Relaxed structures from a DFT study of these cases:
- the reaction Hf(OiPr)* + iPrOH(g) → Hf(OiPr)2* + H* (on O) at a top Hf atom (originally bonded to 6 O) on bare monoclinic HfO2(-111)
- a top Hf atom (originally bonded to 6 O) carrying 1 OiPr (the surface has 1 H on its O atoms) on bare monoclinic HfO2(-111)
- a top Hf atom (originally bonded to 6 O) carrying 2 OiPr (the surface has 2 H on its O atoms) on bare monoclinic HfO2(-111)

They can include metastable forms and reference structures, such as a clean host or a free molecule. Learned potentials proposed many of the starting structures, and made any amorphous part.

A slab (C6H16Hf36O74), relaxed in r2SCAN+rVV10 with the first 36 atoms held:
132
Lattice="11.8704 0 0 -4.9449 11.0328 0 0 0 27.5" pbc="T T F"
O 7.925 3.174 6
O 2.319 6.852 6
O -3.286 10.529 6
O 10.59 0.415 6.448
O 4.985 4.093 6.448
O -0.62 7.771 6.448
O 4.385 0.5 6.553
O -1.22 4.177 6.553
O 5.045 7.855 6.553
O 8.164 0.628 6.949
Hf 9.442 2.306 6.904
O 2.559 4.306 6.949
Hf 3.837 5.984 6.904
O -3.046 7.983 6.949
Hf -1.768 9.662 6.904
O 1.771 1.988 7.136
O 8.036 5.665 7.136
O 2.431 9.343 7.136
Hf 3.791 2.556 7.16
Hf -1.815 6.234 7.16
Hf 4.451 9.911 7.16
Hf 6.25 0.095 7.445
Hf 0.579 0.316 7.425
Hf 0.645 3.773 7.445
Hf 6.844 3.994 7.425
Hf 6.91 7.45 7.445
Hf 1.239 7.671 7.425
O 5.826 2.099 7.943
O 0.221 5.776 7.943
O 6.486 9.454 7.943
O -0.571 2.208 8.154
O 5.695 5.886 8.154
O 0.089 9.564 8.154
O 8.513 3.061 8.492
O 2.908 6.738 8.492
O -2.697 10.416 8.492
O 3.749 2.925 9.115
O -1.872 6.564 9.13
O 4.394 10.257 9.136
O 6.647 0.174 9.497
O 1.03 3.869 9.505
O 7.299 7.535 9.498
O 0.229 0.277 9.748
O 6.489 3.951 9.733
O 0.893 7.629 9.723
Hf 5.504 2.023 10.037
Hf -0.12 5.701 10.029
Hf 6.144 9.395 10.025
O 4.218 0.424 10.141
O -1.385 4.108 10.227
O 4.873 7.788 10.181
Hf 5.982 5.923 10.287
Hf 0.38 9.605 10.264
Hf -0.295 2.272 10.362
Hf 8.532 3.511 10.498
Hf 2.933 7.233 10.487
Hf -2.663 10.892 10.463
O 9.648 1.671 10.582
O 4.055 5.359 10.619
O -1.563 9.033 10.572
Hf 2.777 3.772 10.711
Hf -2.836 7.449 10.73
Hf 8.366 0.1 10.768
O 1.787 1.843 11.02
O 8.038 5.51 11.053
O 2.422 9.201 11.059
O 7.236 1.927 11.262
O 1.618 5.623 11.276
O -3.985 9.285 11.269
O 4.422 2.779 11.603
O -1.076 6.59 11.624
O 5.186 10.229 11.652
O 6.059 6.521 12.294
O 0.412 10.131 12.268
O -0.217 2.672 12.385
O 8.886 3.599 12.621
O 3.243 7.266 12.605
O -2.363 10.942 12.579
O 2.456 3.705 12.819
O -3.185 7.367 12.807
O 8.038 0.037 12.861
O 6.336 3.922 13.1
Hf 1.491 1.722 13.185
Hf 7.756 5.36 13.228
Hf 1.976 5.682 13.324
Hf 2.077 9.189 13.333
Hf -3.585 9.352 13.316
Hf 7.659 2.07 13.429
Hf 4.479 3.262 13.548
Hf -1.115 6.942 13.582
O 0.905 7.5 13.603
Hf 5.175 10.594 13.61
O 0.286 0.099 13.659
O 5.724 1.555 13.844
Hf 4.994 7.204 13.79
O 0.095 5.161 13.887
Hf -0.507 10.887 13.856
O 6.412 8.792 13.961
O 9.675 1.493 14.127
Hf -1.329 3.517 14.189
O 3.885 5.352 14.219
O -1.725 8.989 14.206
O 3.284 1.672 14.294
O -2.343 5.49 14.26
O 3.946 9.03 14.298
O 0.574 2.616 14.799
O 1.002 10.009 14.769
O 6.586 6.198 14.853
O 7.993 3.349 15.012
H 7.09 6.632 15.547
H 0.664 2.405 15.729
H 5.755 4.374 15.987
H 5.546 2.589 16.117
O -1.32 3.744 16.154
C 7.586 3.271 16.372
H 7.499 1.111 16.464
C 6.076 3.468 16.504
H -0.949 6.355 16.526
H 0.561 4.4 16.666
H 9.085 1.81 16.88
H 8.106 4.08 16.9
C 8.008 1.938 16.974
C -0.458 4.324 17.09
C -0.922 5.736 17.426
H 5.795 3.567 17.556
H -1.933 5.707 17.841
H 7.732 1.891 18.031
H -0.06 2.442 18.088
H -0.256 6.215 18.147
C -0.396 3.452 18.338
H -1.392 3.369 18.781
H 0.286 3.868 19.082

A slab (C6H16Hf36O74), relaxed in r2SCAN+rVV10 with the first 36 atoms held:
132
Lattice="11.8704 0 0 -4.9449 11.0328 0 0 0 27.5" pbc="T T F"
O 7.925 3.174 6
O 2.319 6.852 6
O -3.286 10.529 6
O 10.59 0.415 6.448
O 4.985 4.093 6.448
O -0.62 7.771 6.448
O 4.385 0.5 6.553
O -1.22 4.177 6.553
O 5.045 7.855 6.553
O 8.164 0.628 6.949
Hf 9.442 2.306 6.904
O 2.559 4.306 6.949
Hf 3.837 5.984 6.904
O -3.046 7.983 6.949
Hf -1.768 9.662 6.904
O 1.771 1.988 7.136
O 8.036 5.665 7.136
O 2.431 9.343 7.136
Hf 3.791 2.556 7.16
Hf -1.815 6.234 7.16
Hf 4.451 9.911 7.16
Hf 6.25 0.095 7.445
Hf 0.579 0.316 7.425
Hf 0.645 3.773 7.445
Hf 6.844 3.994 7.425
Hf 6.91 7.45 7.445
Hf 1.239 7.671 7.425
O 5.826 2.099 7.943
O 0.221 5.776 7.943
O 6.486 9.454 7.943
O -0.571 2.208 8.154
O 5.695 5.886 8.154
O 0.089 9.564 8.154
O 8.513 3.061 8.492
O 2.908 6.738 8.492
O -2.697 10.416 8.492
O 3.752 2.921 9.111
O -1.872 6.566 9.127
O 4.394 10.263 9.137
O 6.651 0.187 9.505
O 1.025 3.861 9.497
O 7.291 7.544 9.492
O 0.222 0.264 9.737
O 6.481 3.941 9.728
O 0.897 7.634 9.726
Hf 5.506 2.027 10.036
Hf -0.126 5.709 10.025
Hf 6.138 9.385 10.024
O 4.218 0.42 10.13
O -1.376 4.106 10.231
O 4.868 7.786 10.182
Hf -0.296 2.251 10.315
Hf 5.992 5.916 10.294
Hf 0.376 9.606 10.265
Hf 8.532 3.553 10.517
Hf 2.937 7.232 10.498
Hf -2.655 10.873 10.454
O 9.651 1.684 10.6
O 4.053 5.349 10.631
O -1.561 9.026 10.579
Hf 2.77 3.771 10.696
Hf -2.856 7.421 10.74
Hf 8.369 0.11 10.773
O 1.78 1.826 10.993
O 8.028 5.522 11.018
O 2.429 9.206 11.067
O 7.252 1.954 11.282
O 1.608 5.617 11.261
O -3.987 9.273 11.275
O 4.391 2.75 11.596
O -1.08 6.603 11.62
O 5.18 10.234 11.647
O 6.055 6.532 12.28
O 0.428 10.154 12.268
O -0.206 2.614 12.373
O 3.189 7.251 12.624
O -2.355 10.935 12.569
O 8.958 3.679 12.68
O 2.404 3.681 12.788
O -3.176 7.34 12.823
O 8.04 0.06 12.866
O 6.322 3.9 12.997
Hf 1.543 1.681 13.15
Hf 1.939 5.676 13.305
Hf 2.099 9.187 13.333
Hf -3.592 9.342 13.313
Hf 7.634 2.122 13.411
Hf 7.595 5.427 13.436
Hf 4.455 3.287 13.524
O 0.289 0.097 13.648
Hf -1.109 6.997 13.575
Hf 5.167 10.575 13.604
O 0.884 7.507 13.652
O -0.021 5.158 13.775
Hf 5.032 7.177 13.838
O 5.736 1.604 13.902
O 6.394 8.814 13.904
Hf -0.484 10.892 13.86
Hf -1.249 3.363 14.021
O 9.65 1.504 14.168
O 3.801 5.279 14.191
O -1.698 9.019 14.179
O 3.292 1.676 14.281
O 3.938 9.051 14.312
O -2.469 5.823 14.621
O 0.584 2.549 14.785
O 6.421 6.174 14.811
O 1.016 10.018 14.769
O 7.922 3.57 14.947
H -2.195 5.228 15.374
H 0.706 2.319 15.707
H 7.15 1.205 16.037
H 6.134 3.495 15.963
O -1.315 3.974 15.972
C 7.219 3.392 16.179
H 0.665 4.341 16.401
H -0.444 6.519 16.464
C 7.487 1.994 16.718
H 7.444 5.451 16.774
H 8.559 1.876 16.892
C -0.324 4.388 16.887
C 7.588 4.457 17.195
C -0.55 5.834 17.312
H 8.627 4.328 17.497
H 6.957 1.84 17.661
H -1.549 5.964 17.734
H -0.197 2.412 17.769
C -0.321 3.45 18.087
H 6.951 4.357 18.077
H 0.186 6.136 18.06
H -1.273 3.515 18.62
H 0.484 3.698 18.782

A slab (C6H16Hf36O74), relaxed in r2SCAN+rVV10 with the first 36 atoms held:
132
Lattice="11.8704 0 0 -4.9449 11.0328 0 0 0 27.5" pbc="T T F"
O 7.925 3.174 6
O 2.319 6.852 6
O -3.286 10.529 6
O 10.59 0.415 6.448
O 4.985 4.093 6.448
O -0.62 7.771 6.448
O 4.385 0.5 6.553
O -1.22 4.177 6.553
O 5.045 7.855 6.553
O 8.164 0.628 6.949
Hf 9.442 2.306 6.904
O 2.559 4.306 6.949
Hf 3.837 5.984 6.904
O -3.046 7.983 6.949
Hf -1.768 9.662 6.904
O 1.771 1.988 7.136
O 8.036 5.665 7.136
O 2.431 9.343 7.136
Hf 3.791 2.556 7.16
Hf -1.815 6.234 7.16
Hf 4.451 9.911 7.16
Hf 6.25 0.095 7.445
Hf 0.579 0.316 7.425
Hf 0.645 3.773 7.445
Hf 6.844 3.994 7.425
Hf 6.91 7.45 7.445
Hf 1.239 7.671 7.425
O 5.826 2.099 7.943
O 0.221 5.776 7.943
O 6.486 9.454 7.943
O -0.571 2.208 8.154
O 5.695 5.886 8.154
O 0.089 9.564 8.154
O 8.513 3.061 8.492
O 2.908 6.738 8.492
O -2.697 10.416 8.492
O 3.738 2.907 9.117
O -1.871 6.573 9.124
O 4.397 10.273 9.131
O 6.64 0.178 9.5
O 1.032 3.855 9.492
O 7.293 7.542 9.494
O 0.222 0.269 9.715
O 6.483 3.943 9.739
O 0.894 7.63 9.727
Hf 5.507 2.026 10.04
Hf -0.124 5.717 10.021
Hf 6.133 9.381 10.027
O 4.214 0.425 10.158
Hf -0.305 2.239 10.249
O -1.374 4.106 10.214
O 4.862 7.786 10.159
Hf 5.991 5.92 10.291
Hf 0.374 9.604 10.27
Hf 8.535 3.548 10.54
Hf 2.936 7.231 10.499
Hf -2.663 10.886 10.471
O 9.677 1.675 10.626
O 4.052 5.348 10.626
O -1.569 9.037 10.573
Hf 2.779 3.767 10.711
Hf -2.851 7.437 10.737
Hf 8.364 0.097 10.768
O 8.035 5.525 11.031
O 1.712 1.834 11.052
O 2.427 9.205 11.055
O 7.248 1.93 11.261
O 1.607 5.602 11.269
O -3.987 9.293 11.265
O 4.401 2.766 11.607
O -1.081 6.601 11.615
O 5.166 10.219 11.641
O 6.061 6.559 12.259
O 0.413 10.091 12.282
O -0.226 2.827 12.385
H 0.023 3.773 12.493
O 3.201 7.257 12.613
O -2.346 10.954 12.592
O 8.885 3.62 12.652
O 2.419 3.682 12.814
O -3.182 7.377 12.814
O 8.031 0.041 12.857
O 6.331 3.897 13.079
Hf 1.538 1.717 13.238
Hf 1.976 5.692 13.325
Hf 2.092 9.154 13.346
Hf -3.592 9.362 13.313
Hf 7.64 2.085 13.406
Hf 7.66 5.434 13.38
O 0.25 0.151 13.521
Hf 4.476 3.277 13.555
Hf -1.139 6.934 13.583
Hf 5.146 10.601 13.604
O 0.031 5.082 13.727
O 0.893 7.463 13.703
Hf 5.08 7.187 13.847
O 5.717 1.553 13.853
O 6.408 8.862 13.942
Hf -0.492 10.86 13.871
O 9.635 1.513 14.167
O 3.843 5.299 14.198
O -1.723 9.003 14.203
O 3.272 1.674 14.33
O 3.941 9.042 14.307
Hf -1.493 3.552 14.374
O -2.351 5.54 14.366
O 0.458 2.572 14.799
O 6.519 6.22 14.783
O 1.015 9.995 14.778
O 8.038 3.431 15.003
H 0.657 2.654 15.735
H 5.76 4.463 15.879
H 5.497 2.666 15.987
H -0.041 6.249 16.185
C 7.535 3.315 16.343
O -1.236 3.849 16.295
H 7.441 1.151 16.36
C 6.025 3.538 16.395
H 8.991 1.824 16.921
C 7.91 1.964 16.929
H 8.01 4.113 16.92
H -2.256 5.482 17
C -1.364 4.885 17.242
C -0.15 5.802 17.177
H 5.701 3.634 17.433
H 0.763 5.235 17.384
H -0.228 6.614 17.903
H 7.552 1.886 17.958
C -1.52 4.285 18.631
H 9.486 3.623 18.671
H -0.632 3.7 18.885
H -1.646 5.068 19.381

A slab (C6H16Hf36O74), relaxed in r2SCAN+rVV10 with the first 36 atoms held:
132
Lattice="11.8704 0 0 -4.9449 11.0328 0 0 0 27.5" pbc="T T F"
O 7.925 3.174 6
O 2.319 6.852 6
O -3.286 10.529 6
O 10.59 0.415 6.448
O 4.985 4.093 6.448
O -0.62 7.771 6.448
O 4.385 0.5 6.553
O -1.22 4.177 6.553
O 5.045 7.855 6.553
O 8.164 0.628 6.949
Hf 9.442 2.306 6.904
O 2.559 4.306 6.949
Hf 3.837 5.984 6.904
O -3.046 7.983 6.949
Hf -1.768 9.662 6.904
O 1.771 1.988 7.136
O 8.036 5.665 7.136
O 2.431 9.343 7.136
Hf 3.791 2.556 7.16
Hf -1.815 6.234 7.16
Hf 4.451 9.911 7.16
Hf 6.25 0.095 7.445
Hf 0.579 0.316 7.425
Hf 0.645 3.773 7.445
Hf 6.844 3.994 7.425
Hf 6.91 7.45 7.445
Hf 1.239 7.671 7.425
O 5.826 2.099 7.943
O 0.221 5.776 7.943
O 6.486 9.454 7.943
O -0.571 2.208 8.154
O 5.695 5.886 8.154
O 0.089 9.564 8.154
O 8.513 3.061 8.492
O 2.908 6.738 8.492
O -2.697 10.416 8.492
O 3.737 2.903 9.119
O -1.871 6.567 9.128
O 4.395 10.265 9.137
O 6.642 0.177 9.503
O 1.031 3.853 9.491
O 7.291 7.545 9.494
O 0.227 0.269 9.712
O 6.48 3.94 9.74
O 0.895 7.629 9.732
Hf 5.507 2.026 10.041
Hf -0.128 5.708 10.033
Hf 6.134 9.38 10.026
O 4.215 0.425 10.159
Hf -0.297 2.238 10.242
O -1.369 4.097 10.231
O 4.863 7.787 10.173
Hf 5.987 5.919 10.285
Hf 0.377 9.602 10.272
Hf 8.534 3.544 10.537
Hf 2.934 7.224 10.506
Hf -2.661 10.886 10.468
O 9.662 1.67 10.591
O 4.047 5.346 10.617
O -1.568 9.036 10.573
Hf 2.772 3.766 10.714
Hf -2.849 7.437 10.736
Hf 8.363 0.098 10.778
O 8.032 5.526 11.021
O 1.716 1.844 11.051
O 2.432 9.201 11.064
O 7.247 1.929 11.269
O 1.602 5.598 11.274
O -3.987 9.299 11.267
O 4.404 2.773 11.611
O -1.081 6.595 11.627
O 5.187 10.237 11.651
O 6.048 6.523 12.258
O 0.417 10.103 12.28
O -0.341 2.53 12.395
O 8.891 3.631 12.648
O 3.201 7.239 12.621
O -2.353 10.95 12.588
H 10.763 1.998 12.72
O 2.387 3.665 12.807
O -3.187 7.375 12.805
O 8.038 0.034 12.875
O 6.343 3.876 13.115
Hf 1.532 1.696 13.236
Hf 1.949 5.666 13.328
Hf 2.094 9.15 13.343
Hf -3.586 9.355 13.319
Hf 7.655 2.094 13.416
Hf 7.656 5.437 13.356
Hf 4.471 3.263 13.558
Hf -1.139 6.954 13.594
Hf 5.16 10.549 13.616
O 0.285 0.105 13.665
O 0.887 7.478 13.654
Hf 5.065 7.154 13.846
O 5.726 1.547 13.864
O 0.031 5.139 13.875
O 6.397 8.814 13.891
Hf -0.48 10.865 13.873
O 9.722 1.528 14.045
O 3.826 5.27 14.199
O -1.721 8.997 14.206
O 3.28 1.667 14.331
O 3.938 9.022 14.326
Hf -1.438 3.654 14.415
O -2.377 5.561 14.362
O 0.506 2.625 14.791
O 6.513 6.198 14.777
O 1.013 9.985 14.781
O 8.096 3.364 15.035
H 0.713 2.586 15.727
H 5.846 4.441 15.948
H 5.589 2.649 16.058
O -1.282 3.816 16.329
C 7.628 3.298 16.388
H 7.529 1.139 16.477
C 6.12 3.518 16.465
H -0.412 6.364 16.634
H 8.123 4.115 16.924
H -2.161 6.243 16.931
H 9.102 1.823 16.956
C 8.022 1.965 17.006
H 1.117 4.46 17.314
C -1.176 6.002 17.333
H 5.812 3.613 17.508
C -1.028 4.499 17.525
C 0.36 4.13 18.032
H 7.706 1.917 18.051
H 0.443 3.049 18.162
H -1.77 4.167 18.269
H -1.039 6.53 18.278
H 0.571 4.606 18.991

A slab (C6H16Hf36O74), relaxed in r2SCAN+rVV10 with the first 36 atoms held:
132
Lattice="11.8704 0 0 -4.9449 11.0328 0 0 0 27.5" pbc="T T F"
O 7.925 3.174 6
O 2.319 6.852 6
O -3.286 10.529 6
O 10.59 0.415 6.448
O 4.985 4.093 6.448
O -0.62 7.771 6.448
O 4.385 0.5 6.553
O -1.22 4.177 6.553
O 5.045 7.855 6.553
O 8.164 0.628 6.949
Hf 9.442 2.306 6.904
O 2.559 4.306 6.949
Hf 3.837 5.984 6.904
O -3.046 7.983 6.949
Hf -1.768 9.662 6.904
O 1.771 1.988 7.136
O 8.036 5.665 7.136
O 2.431 9.343 7.136
Hf 3.791 2.556 7.16
Hf -1.815 6.234 7.16
Hf 4.451 9.911 7.16
Hf 6.25 0.095 7.445
Hf 0.579 0.316 7.425
Hf 0.645 3.773 7.445
Hf 6.844 3.994 7.425
Hf 6.91 7.45 7.445
Hf 1.239 7.671 7.425
O 5.826 2.099 7.943
O 0.221 5.776 7.943
O 6.486 9.454 7.943
O -0.571 2.208 8.154
O 5.695 5.886 8.154
O 0.089 9.564 8.154
O 8.513 3.061 8.492
O 2.908 6.738 8.492
O -2.697 10.416 8.492
O 3.731 2.934 9.12
O -1.868 6.575 9.13
O 4.406 10.28 9.13
O 6.641 0.172 9.494
O 1.048 3.859 9.505
O 7.298 7.539 9.495
O 0.249 0.289 9.741
O 6.481 3.951 9.726
O 0.891 7.624 9.74
Hf 5.493 2.027 10.04
Hf -0.11 5.696 10.029
Hf 6.14 9.39 10.022
O 4.209 0.411 10.126
O -1.386 4.11 10.185
O 4.87 7.799 10.161
Hf -0.286 2.273 10.286
Hf 5.989 5.928 10.302
Hf 0.374 9.6 10.264
Hf 8.514 3.544 10.493
Hf 2.938 7.233 10.493
Hf -2.654 10.886 10.471
O 9.678 1.683 10.599
O 4.058 5.364 10.62
O -1.572 9.021 10.595
Hf 8.367 0.119 10.748
Hf -2.856 7.414 10.741
Hf 2.818 3.773 10.771
O 2.434 9.22 11.045
O 1.76 1.86 11.101
O 8.016 5.52 11.053
O 7.249 1.928 11.241
O 1.615 5.602 11.289
O -3.999 9.273 11.273
O 4.4 2.724 11.589
O -1.117 6.535 11.636
O 5.187 10.24 11.646
O -0.182 2.815 12.349
O 6.028 6.541 12.291
O 0.42 10.123 12.266
O 8.931 3.58 12.57
O 3.253 7.289 12.593
O -2.37 10.92 12.572
O 8.06 0.077 12.852
O -3.204 7.363 12.851
O 2.604 3.807 12.999
O 6.36 3.828 13.024
Hf 1.52 1.739 13.229
Hf 2.108 9.19 13.307
Hf -3.595 9.366 13.301
Hf 7.66 2.096 13.415
Hf 7.592 5.4 13.407
Hf 1.921 5.788 13.356
O 0.826 7.546 13.485
O 0.275 0.178 13.59
Hf -1.179 6.937 13.581
Hf 5.159 10.659 13.59
Hf 4.569 3.03 13.664
O 5.76 1.415 13.843
Hf -1.281 3.539 13.843
O 0.074 5.197 13.909
Hf 5.059 7.32 13.862
Hf -0.516 10.764 13.881
O 6.408 8.907 13.968
O 9.663 1.605 14.148
O -1.741 8.975 14.219
O 3.247 1.52 14.332
O -2.335 5.403 14.288
O 3.951 9.145 14.302
O 0.447 2.645 14.848
O 3.451 6.079 14.754
O 6.408 6.179 14.793
O 1.01 9.917 14.775
O 7.785 3.434 15.016
H 3.828 5.284 15.247
O 4.692 3.983 15.438
H 5.51 4.491 15.571
H 1.897 2.303 16.25
C 0.824 2.524 16.232
H 9.493 3.23 16.175
H 8.174 1.139 16.334
C 8.383 3.3 16.289
H 0.279 0.436 16.354
H 1.177 4.644 16.489
H 8.407 5.428 16.652
H 10.861 1.548 16.84
C 0.069 1.373 16.875
C 7.911 2.01 16.94
C 0.592 3.844 16.945
H -0.465 4.131 16.912
H 6.823 2.04 17.039
C 8.092 4.513 17.152
H 7.019 4.584 17.348
H 0.367 1.257 17.919
H 8.35 1.88 17.931
H 0.884 3.764 17.993
H 8.612 4.428 18.109

A slab (C6H16Hf36O74), relaxed in r2SCAN+rVV10 with the first 36 atoms held:
132
Lattice="11.8704 0 0 -4.9449 11.0328 0 0 0 27.5" pbc="T T F"
O 7.925 3.174 6
O 2.319 6.852 6
O -3.286 10.529 6
O 10.59 0.415 6.448
O 4.985 4.093 6.448
O -0.62 7.771 6.448
O 4.385 0.5 6.553
O -1.22 4.177 6.553
O 5.045 7.855 6.553
O 8.164 0.628 6.949
Hf 9.442 2.306 6.904
O 2.559 4.306 6.949
Hf 3.837 5.984 6.904
O -3.046 7.983 6.949
Hf -1.768 9.662 6.904
O 1.771 1.988 7.136
O 8.036 5.665 7.136
O 2.431 9.343 7.136
Hf 3.791 2.556 7.16
Hf -1.815 6.234 7.16
Hf 4.451 9.911 7.16
Hf 6.25 0.095 7.445
Hf 0.579 0.316 7.425
Hf 0.645 3.773 7.445
Hf 6.844 3.994 7.425
Hf 6.91 7.45 7.445
Hf 1.239 7.671 7.425
O 5.826 2.099 7.943
O 0.221 5.776 7.943
O 6.486 9.454 7.943
O -0.571 2.208 8.154
O 5.695 5.886 8.154
O 0.089 9.564 8.154
O 8.513 3.061 8.492
O 2.908 6.738 8.492
O -2.697 10.416 8.492
O 3.728 2.932 9.124
O -1.869 6.567 9.131
O 4.406 10.281 9.129
O 6.638 0.175 9.492
O 1.047 3.854 9.508
O 7.303 7.532 9.498
O 0.25 0.291 9.743
O 6.49 3.959 9.729
O 0.882 7.623 9.735
Hf 5.487 2.035 10.048
Hf -0.098 5.69 10.037
Hf 6.14 9.388 10.021
O 4.207 0.416 10.135
O -1.388 4.108 10.194
O 4.874 7.798 10.162
Hf -0.282 2.275 10.292
Hf 5.975 5.936 10.307
Hf 0.377 9.608 10.26
Hf 8.517 3.519 10.483
Hf 2.921 7.231 10.48
Hf -2.657 10.889 10.475
O 9.677 1.683 10.6
O 4.055 5.368 10.603
O -1.57 9.023 10.587
Hf -2.84 7.43 10.729
Hf 8.362 0.116 10.751
Hf 2.818 3.779 10.789
O 2.421 9.225 11.03
O 1.762 1.858 11.107
O 8.017 5.511 11.074
O 7.252 1.926 11.239
O 1.626 5.604 11.29
O -4 9.27 11.273
O 4.422 2.757 11.602
O -1.115 6.532 11.635
O 5.187 10.235 11.642
O 6.014 6.493 12.327
O 0.413 10.129 12.264
O -0.187 2.817 12.356
O 3.271 7.311 12.539
O 8.913 3.595 12.59
O -2.372 10.907 12.572
O -3.201 7.353 12.837
O 8.057 0.061 12.853
O 2.598 3.791 12.999
O 6.405 3.818 13.091
Hf 1.526 1.732 13.234
Hf 7.675 5.372 13.258
Hf 2.087 9.196 13.302
Hf -3.609 9.345 13.311
Hf 1.971 5.79 13.411
Hf 7.676 2.067 13.452
O 0.838 7.541 13.464
O 0.282 0.152 13.591
Hf -1.153 6.931 13.582
Hf 5.178 10.627 13.587
Hf 4.581 3.043 13.708
O 5.759 1.414 13.865
Hf -1.27 3.531 13.865
Hf 4.922 7.291 13.857
Hf -0.531 10.767 13.88
O 0.085 5.201 13.954
O 6.405 8.845 13.984
O 9.717 1.56 14.106
O -1.742 8.961 14.216
O 3.243 1.508 14.334
O -2.341 5.399 14.266
O 3.937 9.124 14.293
O 3.46 6.113 14.704
O 6.421 6.08 14.841
O 0.999 9.913 14.773
O 0.447 2.633 14.85
O 7.931 3.237 15.102
H 6.036 5.294 15.294
O 4.71 3.966 15.46
H 4.127 4.746 15.556
C 0.855 2.619 16.23
H 1.947 2.712 16.245
H 0.926 0.462 16.336
H 7.381 0.908 16.336
H 9.241 2.536 16.524
C 8.207 2.92 16.458
H 0.569 4.747 16.504
H 11.243 1.166 16.819
H 6.236 2.164 16.843
C 0.458 1.296 16.862
C 7.27 1.82 16.933
H -0.853 3.764 16.911
C 0.243 3.808 16.949
H 8.702 4.977 16.894
C 8.085 4.175 17.303
H 7.046 4.513 17.312
H 0.771 1.26 17.907
H 7.468 1.562 17.975
H 0.527 3.806 18.003
H 8.394 3.979 18.333

A slab (C6H16Hf36O74), relaxed in r2SCAN+rVV10 with the first 36 atoms held:
132
Lattice="11.8704 0 0 -4.9449 11.0328 0 0 0 27.5" pbc="T T F"
O 7.925 3.174 6
O 2.319 6.852 6
O -3.286 10.529 6
O 10.59 0.415 6.448
O 4.985 4.093 6.448
O -0.62 7.771 6.448
O 4.385 0.5 6.553
O -1.22 4.177 6.553
O 5.045 7.855 6.553
O 8.164 0.628 6.949
Hf 9.442 2.306 6.904
O 2.559 4.306 6.949
Hf 3.837 5.984 6.904
O -3.046 7.983 6.949
Hf -1.768 9.662 6.904
O 1.771 1.988 7.136
O 8.036 5.665 7.136
O 2.431 9.343 7.136
Hf 3.791 2.556 7.16
Hf -1.815 6.234 7.16
Hf 4.451 9.911 7.16
Hf 6.25 0.095 7.445
Hf 0.579 0.316 7.425
Hf 0.645 3.773 7.445
Hf 6.844 3.994 7.425
Hf 6.91 7.45 7.445
Hf 1.239 7.671 7.425
O 5.826 2.099 7.943
O 0.221 5.776 7.943
O 6.486 9.454 7.943
O -0.571 2.208 8.154
O 5.695 5.886 8.154
O 0.089 9.564 8.154
O 8.513 3.061 8.492
O 2.908 6.738 8.492
O -2.697 10.416 8.492
O 3.731 2.922 9.121
O -1.865 6.578 9.126
O 4.399 10.264 9.131
O 6.643 0.18 9.492
O 1.036 3.857 9.503
O 7.303 7.537 9.502
O 0.237 0.28 9.732
O 6.489 3.959 9.734
O 0.884 7.628 9.73
Hf 5.496 2.03 10.025
Hf -0.097 5.698 10.038
Hf 6.142 9.384 10.021
O 4.211 0.424 10.133
O -1.386 4.105 10.19
O 4.876 7.786 10.183
Hf -0.295 2.263 10.295
Hf 5.973 5.942 10.328
Hf 0.382 9.609 10.265
Hf 8.521 3.522 10.478
Hf 2.92 7.216 10.493
Hf -2.658 10.893 10.473
O 9.66 1.68 10.584
O 4.055 5.351 10.599
O -1.554 9.03 10.608
Hf -2.835 7.44 10.725
Hf 8.364 0.111 10.757
Hf 2.76 3.797 10.751
O 2.428 9.209 11.04
O 1.752 1.84 11.064
O 8.032 5.514 11.064
O 7.244 1.933 11.25
O 1.63 5.62 11.289
O -3.984 9.289 11.274
O 4.416 2.777 11.594
O -1.121 6.519 11.616
O 5.195 10.244 11.63
O 6.053 6.502 12.348
O 0.449 10.2 12.254
O -0.22 2.769 12.353
O 8.924 3.605 12.589
O 3.296 7.284 12.571
O -2.341 10.951 12.593
O 8.052 0.057 12.846
O -3.169 7.364 12.824
O 2.422 3.703 12.867
O 6.434 3.847 13.102
Hf 1.531 1.741 13.217
Hf 7.734 5.384 13.236
O 0.858 7.535 13.35
Hf 2.112 9.178 13.285
Hf -3.587 9.351 13.317
Hf 7.669 2.068 13.439
Hf 4.517 3.229 13.523
Hf 2.071 5.752 13.471
O 0.299 0.132 13.616
Hf -1.097 6.947 13.553
Hf 5.201 10.606 13.578
O 5.764 1.518 13.915
Hf -1.276 3.522 13.879
O 0.14 5.197 13.946
Hf 4.911 7.186 13.907
Hf -0.479 10.856 13.862
O 4.139 5.174 13.971
O 6.426 8.808 13.987
O 9.726 1.537 14.07
O -1.713 8.983 14.205
O 3.279 1.664 14.322
O -2.299 5.425 14.264
O 3.969 9.109 14.268
O 1.011 9.92 14.759
O 0.423 2.61 14.853
O 6.617 6.204 14.892
O 8.084 3.282 15.082
O 2.886 6.797 15.166
H 7.135 6.698 15.532
H 2.434 7.535 15.591
H 5.91 4.363 16.142
H 5.62 2.593 16.166
C 0.826 2.835 16.203
H 1.783 3.38 16.189
H 1.774 0.908 16.388
H 7.491 1.003 16.43
C 7.688 3.157 16.436
H -0.316 4.664 16.394
C 6.191 3.417 16.607
H 9.116 1.57 16.838
H 0.079 0.95 16.92
C 1.021 1.504 16.907
H -1.198 3.18 16.86
C -0.228 3.692 16.885
C 8.053 1.775 16.97
H 8.235 3.923 17.008
H 5.927 3.461 17.666
H 1.355 1.658 17.935
H 0.017 3.869 17.934
H 7.805 1.686 18.03
